Relaxed structures: amorphous In20Ge9Se40Te31

A learned potential made each cell by melting and quenching, and DFT then relaxed it at 0 K.

A cell of the glass, with its volume free (9 Ge, 20 In, 40 Se and 31 Te atoms), relaxed in r2SCAN+rVV10:
100
Lattice="14.6495 0 0 0 14.6495 0 0 0 14.6495" pbc="T T T"
Se 10.476 0.031 0.231
Ge 6.49 9.295 0.177
In 13.127 0.057 0.279
Te 4.062 0.77 0.469
In 7.577 2.813 0.622
Se 2.065 5.32 0.685
Se 14.002 7.904 0.686
Se 1.328 11.384 0.695
Se 0.886 1.043 0.821
Se 12.416 4.151 0.812
Se 8.908 6.814 1.229
In 3.217 9.579 1.39
Te 8.165 10.602 1.619
Se 5.295 7.812 1.698
Se 5.718 4.229 1.867
Te 1.345 7.342 2.302
Se 12.866 12.906 2.442
Se 9.398 2.836 2.491
Ge 4.631 2.265 2.677
Ge 1.109 1.215 3.144
In 0.603 12.126 3.09
In 8.647 5.31 3.282
Se 2.611 3.003 3.663
Se 3.988 10.893 3.706
Te 9.618 14.122 3.839
Se 5.912 0.767 3.883
Se 13.718 2.228 3.931
In 6.558 10.336 3.884
In 12.321 0.005 4.318
Se 10.398 10.098 4.251
Se 1.951 13.986 4.258
Te 3.587 6.525 4.633
Te 0.261 9.737 4.612
In 8.117 2.058 4.756
Se 7.048 7.933 4.759
Te 13.843 5.992 4.92
Se 10.503 6.535 4.903
Se 7.344 4.525 5.428
Ge 9.558 12.039 5.392
Ge 9.213 8.465 5.533
In 3.039 9.173 5.462
Se 10.854 3.155 5.57
Se 7.281 11.82 5.89
Te 1.589 5.465 6.256
Te 0.158 2.031 6.626
Ge 9.578 4.977 6.74
Te 4.505 14.042 6.921
Te 0.541 11.311 7.052
Te 12.99 14.516 7.125
Se 11.029 12.173 7.225
Te 8.197 0.667 7.327
Te 13.056 5.478 7.505
In 10.819 1.707 7.735
Te 4.275 2.034 7.652
Se 4.269 9.746 7.727
Te 5.217 5.666 7.923
Se 9.259 8.405 7.901
Te 13.034 8.164 8.35
Te 1.243 8.834 8.282
In 3.474 12.142 8.672
Ge 6.592 2.027 8.941
In 9.533 10.815 8.94
Se 7.427 12.31 9.135
Te 1.186 2.282 9.376
Te 7.123 4.515 9.584
Se 11.738 3.157 9.723
Te 3.086 6.209 9.659
Te 0.917 12.56 9.938
Te 13.414 1.391 10.494
Te 7.105 8.142 10.546
In 4.306 8.621 10.571
Se 10.298 14.551 10.819
Se 11.252 10.608 10.885
Se 4.751 11.324 10.935
Ge 8.022 13.681 10.946
Te 2.207 0.135 11.033
Se 6.489 0.867 11.042
In 13.145 7.435 11.145
Se 0.262 5.546 11.461
Se 0.039 9.404 11.899
Se 10.796 6.955 12.128
Ge 9.899 9.378 12.636
Se 4.856 4.121 12.653
Te 2.944 11.917 12.666
In 10.479 1.697 12.835
Se 13.535 13.047 12.94
In 10.888 12.614 12.986
Se 8.789 3.712 13.088
Te 8.047 12.28 13.083
Te 7.242 7.343 13.167
Se 3.351 8.286 13.224
Te 13.045 2.827 13.295
In 0.977 7.145 13.342
Te 2.841 2.898 13.461
In 13.791 10.485 14.08
In 10.506 5.436 14.346
Se 6.467 0.588 14.437
In 4.5 6.127 14.373
Se 11.244 10.349 14.598
Te 4.981 11.519 14.634

A cell of the glass, with its volume free (9 Ge, 20 In, 40 Se and 31 Te atoms), relaxed in r2SCAN+rVV10:
100
Lattice="14.5386 0 0 0 14.5386 0 0 0 14.5386" pbc="T T T"
Se 3.444 14.02 0.133
Te 0.319 7.777 0.296
Te 4.553 1.767 0.529
Te 5.666 11.458 0.526
Se 5.78 5.277 0.789
In 3.181 4.231 0.911
Se 7.403 0.292 1.209
Se 0.971 1.054 1.681
Ge 12.014 1.431 1.772
In 11.334 5.051 1.846
Te 5.95 8.919 1.778
Te 9.319 6.958 1.862
Te 8.776 11.075 1.977
Se 10.059 2.729 2.121
Se 11.432 13.677 2.052
Te 13.39 9.923 2.206
Ge 9.06 13.616 2.328
In 0.415 6.57 2.813
Te 3.256 9.346 2.867
Se 2.238 4.794 3.271
In 11.307 8.333 3.282
In 2.578 14.445 3.348
Se 4.86 13.073 3.426
Te 13.875 2.013 3.507
Se 12.622 6.034 3.944
Se 7.243 3.282 4.029
Se 0.53 8.979 4.001
Se 1.344 12.312 4.481
In 6.109 0.628 4.585
Se 8.694 14.203 4.625
In 9.625 2.236 4.753
Se 3.69 1.806 4.865
Se 7.185 7.311 5.011
Te 3.159 7.138 5.145
Se 10.174 9.82 5.189
In 3.91 11.207 5.183
Ge 7.1 5.01 5.701
Se 6.635 10.963 5.889
Se 12.364 13.11 5.876
Te 12.036 2.998 5.989
Ge 0.142 12.967 6.425
Te 0.726 3.68 6.5
In 9.69 7.619 6.705
Te 4.939 4.372 6.895
Se 3.506 9.067 6.916
Se 9.043 4.904 7.047
Te 1.198 6.237 7.058
In 12.023 10.574 7.11
In 3.523 0.486 7.182
Se 0.802 0.561 7.165
In 6.126 8.423 7.222
Se 6.279 0.313 7.262
Te 12.489 7.742 7.327
In 12.057 0.675 7.563
Ge 6.044 12.5 7.598
Se 3.655 12.395 7.734
Se 0.183 11.189 8.016
Se 9.523 0.756 8.143
Se 5.266 6.167 8.691
Se 3.241 2.399 9.02
Te 8.368 8.495 9.031
Se 7.042 2.892 9.403
Se 11.223 11.396 9.489
In 9.298 13.135 9.545
In 7.892 5.6 9.56
Se 7.04 11.849 9.601
Se 12.943 0.621 10.064
Te 1.617 5.851 10.076
In 0.932 1.592 10.235
In 13.704 12.584 10.17
Se 14.326 4.221 10.275
Te 10.631 4.486 10.448
Te 12.26 7.708 10.379
Ge 5.092 2.211 10.598
In 9.168 2.124 10.797
Te 0.336 8.385 10.802
Se 1.789 13.455 10.782
Se 5.225 0.047 11.397
Te 3.447 10.204 11.369
Te 5.462 8.241 11.602
Te 4.306 4.277 11.912
Se 9.658 14.317 11.934
Se 7.765 6.265 12.266
Te 13.525 11.107 12.579
Se 1.511 2.089 12.743
Te 9.28 9.457 12.824
Se 6.744 11.664 12.837
Ge 1.667 14.319 13.006
Ge 10.125 5.181 13.085
In 7.255 14.395 13.092
Ge 6.51 4.463 13.196
Te 11.382 7.638 13.207
Se 8.001 2.667 13.316
Te 12.491 1.882 13.816
Se 2.202 6.134 13.818
Te 2.973 10.284 14.08
Te 13.123 4.558 14.247
In 4.476 7.563 14.159
Te 10.617 11.308 14.353
Te 14.323 13.118 14.38

A cell of the glass, with its volume free (9 Ge, 20 In, 40 Se and 31 Te atoms), relaxed in r2SCAN+rVV10:
100
Lattice="14.6429 0 0 0 14.6429 0 0 0 14.6429" pbc="T T T"
Se 10.524 0.59 0.021
Te 11.397 11.143 0.048
Se 8.08 6.173 0.131
Te 13.98 4.156 0.267
Te 11.231 7.703 0.35
In 7.288 10.419 0.706
Te 3.794 14.51 0.71
Ge 6.303 4.84 0.896
Te 11.433 4.832 0.929
Te 6.953 2.31 1.052
Te 13.573 8.604 1.322
Se 4.944 9.584 1.507
Ge 3.531 5.305 2.111
Te 13.741 0.098 2.279
In 1.664 13.613 2.359
Se 2.187 7.214 2.47
Se 2.636 3.121 2.67
Se 8.977 10.247 2.65
In 14.476 3.041 2.845
Se 1.975 11.01 2.84
Se 5.665 5.529 3.097
Se 12.578 9.525 3.526
Se 6.038 12.614 3.707
Te 6.511 2.206 3.9
Te 5.256 8.942 3.992
Te 11.501 2.63 4.055
Se 13.896 5.639 4.1
Ge 7.304 10.602 4.244
Se 9.576 13.501 4.477
Ge 1.334 6.599 4.613
In 0.056 10.527 4.589
In 3.845 11.434 4.706
Se 2.816 14.362 4.675
In 8.978 3.321 4.929
Te 10.556 7.08 4.861
In 7.241 14.481 5.311
Se 0.144 2.102 5.41
In 2.671 2.787 5.367
Te 8.184 5.916 5.497
Se 13.975 12.797 5.623
Se 3.155 5.397 5.65
Se 1.265 8.546 5.985
In 13.061 4.06 6.093
Ge 1.457 13.392 6.433
Te 8.013 9.92 6.596
Te 10.661 14.456 6.58
Se 4.473 1.444 6.717
Te 11.552 10.412 7.035
Se 8.926 1.665 7.079
Se 2.854 11.594 7.098
Se 5.24 7.239 7.53
Te 11.281 7.474 7.503
Se 6.568 13.4 7.624
In 9.004 12.299 7.739
Se 0.331 5.176 7.934
Se 11.361 4.587 8.018
In 14.18 7.757 8.113
Te 5.961 2.98 8.231
In 3.143 5.887 8.379
Te 1.294 0.384 8.502
Te 13.674 10.481 8.787
Te 13.328 1.093 8.969
Ge 6.062 8.079 9.541
In 6.75 0.544 9.582
Se 1.987 7.984 9.596
Se 5.481 10.388 9.643
In 13.293 4.585 9.949
Se 8.339 7.641 9.86
Te 3.601 3.705 10.016
Se 9.092 11.594 10.289
Se 9.325 0.856 10.51
Se 1.817 11.495 10.71
Te 12.768 13.459 10.791
Te 7.601 4.601 10.891
Se 13.153 7.053 10.971
Ge 10.189 13.408 11.337
Se 5.371 13.808 11.28
In 3.572 9.61 11.447
Ge 0.831 6.957 11.456
Se 4.861 7.209 11.507
Se 12.135 2.982 11.698
Te 1.303 4.411 11.701
Te 1.701 0.871 11.804
In 6.657 11.557 11.851
Te 12.143 10.526 12.006
In 7.364 7.149 12.395
Te 6.304 2.7 12.519
In 0.213 10.564 12.56
In 2.944 13.122 12.646
Te 10.326 4.439 12.716
In 8.946 1.894 13.029
Se 8.152 9.576 13.038
Se 1.475 8.338 13.292
Se 4.445 11.039 13.483
Ge 9.861 13.095 13.806
Te 2.599 2.055 14.14
Te 13.494 14.273 14.132
Se 0.746 12.467 14.315
Se 7.533 12.949 14.263
Se 4.205 5.315 14.472

A cell of the glass, with its volume free (9 Ge, 20 In, 40 Se and 31 Te atoms), relaxed in r2SCAN+rVV10:
100
Lattice="14.5176 0 0 0 14.5176 0 0 0 14.5176" pbc="T T T"
Te 4.126 4.315 0.228
Se 12.646 14.303 0.249
Se 0.032 2.943 0.291
Ge 3.464 9.149 0.474
Se 7.505 1.897 0.595
Te 14.284 10.715 0.802
Ge 3.642 13.434 0.792
Se 8.821 13.179 0.951
Se 13.505 6.708 1.192
Se 7.666 5.67 1.437
Ge 6.275 3.659 1.592
Se 10.958 3.664 1.596
Ge 13.287 4.383 1.598
In 9.981 10.964 1.7
Te 2.403 7.266 1.914
Te 2.804 11.228 1.965
In 1.44 1.361 2.14
Se 7.789 9.614 2.196
In 13.163 12.939 2.392
Se 4.042 0.497 2.458
Se 10.896 7.583 3.313
Te 7.921 13.82 3.274
Te 4.654 6.756 3.444
Te 1.811 3.892 3.48
In 9.702 5.132 3.682
Se 11.388 11.622 3.819
Se 13.812 4.026 3.912
Se 0.318 14.175 3.93
In 6.702 11.348 4.032
Te 5.744 3.3 4.095
Te 8.39 2.605 4.276
In 8.752 8.551 4.416
Te 4.46 9.333 4.551
Se 11.13 0.921 5.04
Se 7.55 6.354 5.125
Te 0.426 7.358 5.227
Te 0.64 10.101 5.241
Te 4.297 12.622 5.242
Ge 9.885 13.216 5.225
In 12.232 7.086 5.591
Se 11.236 4.667 5.861
Se 8.283 10.496 6.088
Te 3.066 1.153 6.169
In 13.349 0.142 6.44
Te 7.256 0.55 6.601
Te 2.06 3.707 6.572
In 5.998 9.37 6.964
In 9.221 6.021 7.135
Se 12.343 12.352 7.251
In 9.904 1.48 7.447
Se 10.786 8.146 7.541
Se 1.416 14.223 7.468
Se 3.441 6.917 7.768
Te 14.322 10.848 7.754
Te 4.604 11.713 7.857
Se 12.473 2.049 8.332
Te 6.074 3.716 8.505
Te 7.337 12.964 8.516
Se 8.661 3.989 8.72
Se 7.165 7.726 8.688
Se 13.869 5.797 8.876
Se 9.931 13.853 9.04
Ge 5.383 6.21 9.057
Te 2.348 8.694 9.22
Te 2.579 3.363 9.359
Te 11.438 6.281 9.753
In 1.975 0.426 10.014
Se 4.641 0.403 10.478
In 12.207 0.529 10.463
Ge 0.538 7.256 10.515
In 0.113 3.835 10.72
Te 9.749 10.1 10.652
Se 5.669 10.507 10.678
Te 8.067 0.787 11.01
Te 12.768 12.346 11.084
Se 1.846 12.369 11.061
Se 4.56 6.578 11.34
Te 8.92 7.638 11.541
Se 13.554 8.729 11.541
Se 0.039 1.369 11.623
In 4.341 12.607 11.724
Te 11.891 4.416 11.974
Ge 4.598 8.916 11.982
Se 7.761 4.528 12.297
Se 1.142 5.753 12.291
Te 10.337 1.172 12.574
Te 4.3 2.269 12.575
Te 8.539 11.5 12.712
Ge 6.885 2.29 12.831
Se 2.453 9.447 12.846
In 13.086 6.701 13.155
In 0.066 12.836 13.252
In 10.971 12.835 13.286
In 6.066 6.088 13.686
Se 10.284 7.458 13.758
Se 5.489 12.779 14.034
Se 5.8 8.773 14.118
Se 1.85 0.032 14.221
In 9.64 4.922 14.19
Se 11.806 10.339 14.406

A cell of the glass, with its volume free (9 Ge, 20 In, 40 Se and 31 Te atoms), relaxed in r2SCAN+rVV10:
100
Lattice="14.6032 0 0 0 14.6032 0 0 0 14.6032" pbc="T T T"
Te 9.779 1.067 0.43
Te 4.087 12.807 0.449
In 3.001 3.652 0.725
In 0.838 11.191 0.765
Se 12.775 10.399 0.9
Se 4.202 6.087 0.958
Se 1.749 1.363 1.095
In 1.808 7.249 1.087
Ge 13.807 4.718 1.36
Se 10.302 5.363 1.373
Te 6.349 9.482 1.367
Te 5.706 2.169 1.675
Ge 3.741 0.361 1.769
Ge 8.408 11.037 1.768
Ge 10.676 3.042 1.905
Se 13.045 2.642 2.168
Se 2.469 9.681 2.295
Se 7.642 13.155 2.684
In 5.227 11.76 2.792
Se 7.645 6.15 2.889
In 12.676 11.812 3.103
Se 0.526 12.809 3.091
Te 0.016 6.343 3.333
Te 12.202 7.843 3.282
In 5.06 5.477 3.482
Se 9.563 9.879 3.467
Te 2.587 4.121 3.818
Se 11.183 13.747 3.901
Te 9.321 2.392 4.014
Se 3.929 14.225 4.009
In 7.119 8.695 4.265
In 1.112 10.616 4.38
Ge 8.366 4.702 4.645
Se 4.586 7.646 4.837
Se 13.134 9.742 4.808
Te 14.556 0.998 5.134
In 2.834 1.702 5.164
Se 5.837 10.927 5.253
In 7.827 12.622 5.284
Se 6.345 4.065 5.687
Te 13.372 3.449 5.875
Te 10.217 5.917 6.084
Ge 11.495 13.355 6.219
Te 2.583 10.245 6.676
Se 6.959 14.535 6.841
In 5.611 6.411 6.943
Se 9.804 11.749 6.9
Te 1.512 7.688 6.977
Te 8.074 7.89 7.038
Se 13.489 12.244 6.972
Te 0.823 4.453 7.308
Ge 0.257 14.196 7.422
Te 11.098 0.901 7.544
Te 2.739 13.444 7.59
Te 3.417 1.513 7.864
Se 11.856 8.494 8.226
Te 9.924 4.402 8.439
Se 5.804 8.824 8.388
In 8.968 13.846 8.482
Se 4.208 4.91 8.564
In 14.311 8.402 9.018
Te 6.236 12.619 9.027
Se 14.199 0.523 9.555
Se 6.822 2.224 9.634
Te 14.465 4.15 9.919
In 3.092 6.927 9.864
Se 8.617 5.82 10.116
Se 8.971 9.996 10.06
Ge 11.207 9.333 10.31
Te 2.971 9.813 10.268
Te 0.201 10.707 10.522
In 5.334 0.236 10.583
In 6.239 4.636 10.706
Se 0.563 6.477 10.801
Se 12.158 11.514 10.829
In 6.687 8.507 10.902
Te 1.669 1.324 10.996
Se 9.727 13.917 11.027
Se 3.091 13.884 11.535
In 8.538 1.714 11.672
Te 5.878 11.265 11.7
Se 4.854 6.6 11.831
Te 10.914 3.265 11.926
Se 11.808 7.711 11.924
In 8.598 11.749 12.051
Te 12.96 1.575 12.434
Se 3.78 3.048 12.74
Se 6.672 0.198 12.979
Te 3.261 9.642 13.052
Se 7.422 3.884 13.155
Te 7.906 7.383 13.201
Te 0.384 13.127 13.409
In 12.362 12.097 13.498
Ge 5.778 2.303 13.687
Se 0.909 8.746 13.671
Te 10.226 8.687 13.67
Se 0.831 4.867 14.292
Se 12.098 0.11 14.541
Se 9.521 12.16 14.498
Se 12.173 5.642 14.581

A cell of the glass, with its volume free (9 Ge, 20 In, 40 Se and 31 Te atoms), relaxed in r2SCAN+rVV10:
100
Lattice="14.697 0 0 0 14.697 0 0 0 14.697" pbc="T T T"
In 0.905 10.293 0.165
Se 6.768 5.687 0.314
Te 14 12.927 0.481
Se 7.476 9.467 0.703
In 5.663 11.649 0.718
Te 7.035 2.325 0.821
Se 4.28 14.134 0.992
Te 13.898 8.273 1.071
Te 11.275 14.338 1.264
Se 7.898 13.173 1.5
Te 10.019 7.333 1.626
Te 9.722 2.055 1.653
Se 14.179 2.573 1.72
Te 3.921 3.212 1.751
Ge 6.271 0.158 1.963
Ge 5.009 5.59 1.974
Te 11.707 5.23 2.118
Se 3.577 7.454 2.135
In 1.105 6.554 2.354
Te 11.545 9.434 2.748
Se 1.833 11.034 2.742
Ge 0.244 12.759 2.956
Te 12.74 1.004 3.171
Se 5.373 10.965 3.315
Se 1.505 0.044 3.549
In 3.678 13.003 3.575
Te 6.845 5.462 3.815
In 7.448 12.528 4.114
Te 1.48 4.26 4.172
Se 5.71 0.106 4.287
Se 13.252 12.092 4.423
Te 9.18 10.001 4.453
Se 9.685 14.126 4.78
Te 0.544 8.209 5.271
Te 9.435 2.015 5.453
Te 12.571 7.709 5.565
Te 5.555 3.842 5.661
Te 4.187 8.268 5.833
Te 14.046 3.631 5.924
In 3.317 5.609 6.045
In 0.397 10.97 5.993
Se 9.495 4.927 6.127
Se 2.72 12.26 6.174
In 1.402 14.508 6.247
Se 10.65 10.524 6.492
Se 6.909 12.01 6.806
In 9.462 12.759 7.021
Se 2.902 1.767 7.091
Se 13.76 0.054 7.35
Te 5.906 14.334 7.329
Te 6.464 7.956 7.38
Ge 1.164 3.216 7.818
In 7.259 4.87 7.823
Ge 9.762 1.8 8.025
Ge 10.876 5.168 8.074
Te 12.864 6.829 8.261
Se 2.258 5.205 8.367
Se 14.134 11.065 8.457
Se 11.719 3.042 8.687
Te 2.463 8.467 8.842
Se 10.027 14.351 8.963
Ge 14.328 13.299 9.123
Se 5.623 6.393 9.213
Se 7.974 2.648 9.324
Te 4.025 10.708 9.289
Se 9.197 6.144 9.371
Te 10.963 9.274 9.579
Se 1.911 13.671 9.915
Te 5.497 13.728 9.944
Se 0.211 2.683 9.978
Se 9.292 11.214 10.292
Te 4.322 2.453 10.496
Ge 1.896 1.216 10.743
In 7.51 0.61 11.051
Se 13.286 13.714 11.258
Te 1.358 7.894 11.351
In 10.91 12.792 11.601
Te 3.826 4.924 11.727
In 9.819 5.972 11.935
In 4.588 10.236 11.921
Te 0.047 10.263 11.972
Se 7.975 7.95 12.053
In 12.177 9.149 12.078
Se 12.323 6.462 12.315
Se 5.642 1.778 12.611
Se 12.733 2.628 12.785
Se 8.551 3.971 12.795
Se 6.502 11.945 12.778
Se 9.293 14.547 12.849
In 8.578 10.373 12.985
Se 4.36 7.934 13.136
Se 1.918 1.11 13.198
In 10.268 2.236 13.537
Se 11.036 10.972 13.695
In 2.723 3.587 13.919
Te 3.114 11.6 13.896
Ge 6.528 7.789 13.994
In 14.184 1.001 14.323
In 13.014 4.821 14.394
Se 0.88 5.362 14.548
